Relaxed point defects in TaAs2 (C2/m)

Each is one defect in a periodic cell, named by the atoms that it adds and removes. Nearby atoms may have rearranged, and its site needn't be the most stable one. Unless it was free, the lattice is the bulk crystal's, which may come from another functional.

One interstitial H atom (As24HTa12), relaxed in r2SCAN with the lattice free:
37
Lattice="0 -10.3009 0 -8.5559 -15.4513 6.7784 7.736 30.9027 -13.544" pbc="T T T"
As 4.613 13.763 -10.366
As 4.605 17.2 -10.363
As 4.605 20.626 -10.363
Ta 3.17 10.326 -8.112
Ta 3.169 13.763 -8.113
Ta 3.17 17.199 -8.112
As 0.488 6.905 -7.491
As 0.488 10.32 -7.491
As 0.488 13.763 -7.492
As 2.591 5.178 -6.074
As 2.596 8.612 -6.087
As 2.591 12.046 -6.074
Ta -0.088 5.18 -5.449
Ta -0.08 8.612 -5.423
Ta -0.088 12.044 -5.449
H 1.033 8.612 -3.918
As 0.76 0.139 -3.553
As 0.743 3.462 -3.586
As 0.76 6.785 -3.553
As -1.545 -1.689 -3.178
As -1.551 1.756 -3.195
As -1.551 5.168 -3.195
Ta -0.703 -6.839 -1.339
Ta -0.707 -3.409 -1.334
Ta -0.707 0.032 -1.334
As -3.379 -6.839 -0.722
As -3.379 -3.408 -0.718
As -3.379 0.03 -0.718
As -1.282 -8.553 0.704
As -1.282 -5.125 0.704
As -1.283 -1.689 0.707
Ta -3.958 -11.99 1.321
Ta -3.956 -8.558 1.321
Ta -3.956 -5.12 1.321
As -5.373 -15.412 3.576
As -5.4 -11.99 3.571
As -5.373 -8.567 3.576
